Relaxed point defects in HgGa4P4Se (R3m)

Each is one defect in a periodic cell, named by the atoms that it adds and removes. Nearby atoms may have rearranged, and its site needn't be the most stable one. Unless it was free, the lattice is the bulk crystal's, which may come from another functional.

Ga in place of one Hg atom (Ga29Hg6P28Se7, charge +1), relaxed in r2SCAN:
70
Lattice="-7.8072 -6.7612 0 1.9518 -10.1418 0 0 -2.2537 16.424" pbc="T T T"
Hg -3.953 -13.465 0.04
Hg -5.761 -10.155 0.034
Hg -2.015 -10.217 0.04
Hg -3.837 -6.772 0.047
Hg -0.014 -6.713 0.038
Hg -2.011 -3.396 0.045
P -5.862 -16.895 2.138
P -3.906 -13.515 2.463
P -5.859 -10.147 2.458
P -1.969 -10.139 2.463
P -3.907 -6.752 2.465
P -0.016 -6.759 2.46
P -1.956 -3.379 2.466
Ga -5.856 -14.682 3.125
Ga 0.031 -11.246 3.125
Ga -5.885 -7.875 3.122
Ga -3.905 -11.272 3.233
Ga -1.955 -7.892 3.22
Ga -3.901 -4.504 3.221
Ga 0.002 -4.513 3.213
P -5.863 -14.676 5.515
P 0.02 -11.25 5.515
P -5.884 -7.874 5.514
P -3.91 -11.267 5.586
P -1.959 -7.886 5.581
P -3.91 -4.499 5.582
P -0.004 -4.509 5.575
Ga -3.907 -15.782 6.321
Ga -5.855 -12.422 6.31
Ga -1.928 -12.382 6.315
Ga -3.918 -9.008 6.316
Ga 0.008 -9.018 6.327
Ga -1.952 -5.637 6.338
Ga 0.003 -2.251 6.32
P -3.914 -15.779 8.692
P -5.861 -12.405 8.685
P -1.939 -12.391 8.689
P -3.912 -9.016 8.695
P 0.002 -9.011 8.701
P -1.964 -5.638 8.711
P 0.001 -2.253 8.693
Ga -3.892 -13.524 9.436
Ga -5.853 -16.912 9.462
Ga -5.852 -10.154 9.45
Ga -1.94 -10.146 9.458
Ga -3.914 -6.773 9.465
Ga 0.002 -6.759 9.465
Ga -1.939 -3.385 9.46
P -5.855 -16.907 11.844
P -3.901 -13.521 11.812
P -5.858 -10.148 11.837
P -1.936 -10.148 11.845
P -1.952 -3.382 11.844
P -3.924 -6.775 11.851
P -0.002 -6.747 11.851
Ga -1.953 -14.659 12.567
Ga -5.844 -14.646 12.565
Ga -3.888 -11.277 12.565
Ga 0.026 -11.285 12.6
Ga -5.87 -7.911 12.601
Ga -1.948 -7.894 12.57
Ga 0.007 -4.492 12.602
Se -1.977 -14.682 14.981
Se -5.883 -14.627 14.981
Se -3.87 -11.242 14.981
Se -1.95 -7.871 14.985
Se 0.044 -11.313 15.083
Se -5.925 -7.928 15.086
Se 0.004 -4.441 15.085
Ga -0.006 -2.258 16.094
